Relaxed surfaces of Ca5O6In2 (R-3m)

Miller indices refer to the conventional cell with roughly a = 3.4 Å, c = 58.4 Å. A slab's termination, or an adsorbate's site, needn't be the most stable one. Unless it was free, the lattice is the bulk crystal's, which may come from another functional.

A (0001) slab (5 Ca, 2 In and 6 O atoms), relaxed in r2SCAN:
13
Lattice="3.3788 0 0 -1.6894 2.9262 0 0 0 31.8805" pbc="T T F"
In 0 0 7.504
O 1.689 0.975 9.055
Ca 0 1.951 10.388
O 0 0 11.777
Ca 1.689 0.975 13.164
O 0 1.951 14.552
Ca 0 0 15.94
O 1.689 0.975 17.328
Ca 0 1.951 18.716
O 0 0 20.103
Ca 1.689 0.975 21.492
O 0 1.951 22.825
In 0 0 24.376

A (0 1 -1 11) slab (20 Ca, 8 In and 24 O atoms), relaxed in r2SCAN:
52
Lattice="3.3788 0 0 1.6894 22.9106 0 0 0 25.2223" pbc="T T F"
In 3.379 7.166 7.432
O 1.689 5.528 7.87
Ca 3.379 3.884 8.012
O 1.689 2.269 8.247
Ca 3.379 0.615 8.429
O 3.379 21.876 8.64
Ca 1.689 20.219 8.791
O 3.379 18.556 8.996
Ca 1.689 16.898 9.147
O 3.379 15.229 9.355
Ca 1.689 13.586 9.508
In 1.689 10.254 9.67
O 3.379 11.935 9.74
In 1.689 5.953 10.225
O 3.379 4.223 10.28
Ca 1.689 2.602 10.604
O 3.379 0.922 10.769
Ca 3.379 22.163 10.975
O 1.689 20.486 11.138
Ca 3.379 18.817 11.33
O 1.689 17.144 11.494
Ca 3.379 15.474 11.693
O 1.689 13.797 11.852
Ca 3.379 12.102 12.05
In 3.379 8.655 12.289
O 1.689 10.467 12.253
In 3.379 4.663 12.933
O 1.689 2.851 12.969
Ca 3.379 1.216 13.173
O 3.379 22.432 13.37
Ca 1.689 20.754 13.529
O 3.379 19.085 13.728
Ca 1.689 17.411 13.893
O 3.379 15.743 14.084
Ca 1.689 14.066 14.247
O 3.379 12.397 14.453
Ca 1.689 10.716 14.618
O 3.379 9.096 14.942
In 1.689 7.365 14.997
O 3.379 1.383 15.483
In 1.689 3.064 15.553
Ca 3.379 22.643 15.714
O 1.689 21 15.867
Ca 3.379 19.331 16.076
O 1.689 17.673 16.226
Ca 3.379 16.01 16.431
O 1.689 14.353 16.582
Ca 3.379 12.703 16.794
O 1.689 11.05 16.975
Ca 3.379 9.434 17.21
O 1.689 7.791 17.352
In 3.379 6.152 17.79

A (01-18) slab (20 Ca, 8 In and 24 O atoms), relaxed in r2SCAN:
52
Lattice="3.3788 0 0 0 21.6949 0 0 0 28.0681" pbc="T T F"
In 0 7.299 7.191
O 1.689 5.755 7.73
Ca 0 4.177 8.182
O 1.689 2.636 8.679
Ca 0 1.036 9.113
O 1.689 21.144 9.566
Ca 0 19.531 9.955
In 1.689 6.571 10.114
O 0 4.901 10.371
O 1.689 17.924 10.397
Ca 0 16.308 10.781
Ca 1.689 3.334 10.956
O 1.689 14.696 11.23
O 0 1.706 11.381
Ca 0 13.093 11.608
Ca 1.689 0.083 11.834
O 1.689 11.502 12.062
In 0 9.817 12.152
O 0 20.145 12.237
Ca 1.689 18.52 12.667
In 0 5.679 13.071
O 0 16.889 13.071
O 1.689 3.94 13.236
Ca 1.689 15.266 13.506
Ca 0 2.351 13.727
O 0 13.624 13.907
O 1.689 0.704 14.161
Ca 1.689 11.976 14.341
Ca 0 20.757 14.562
O 0 10.388 14.832
In 1.689 8.648 14.997
O 1.689 19.133 14.997
Ca 0 17.502 15.401
O 1.689 15.878 15.831
In 1.689 4.511 15.917
O 0 2.826 16.006
Ca 0 14.244 16.234
Ca 1.689 1.234 16.46
O 1.689 12.622 16.687
O 0 21.327 16.838
Ca 0 10.993 17.112
Ca 1.689 19.715 17.287
O 1.689 9.426 17.697
O 0 18.098 17.671
In 0 7.757 17.954
Ca 1.689 16.492 18.113
O 0 14.878 18.502
Ca 1.689 13.292 18.955
O 0 11.692 19.389
Ca 1.689 10.151 19.886
O 0 8.573 20.338
In 1.689 7.029 20.877
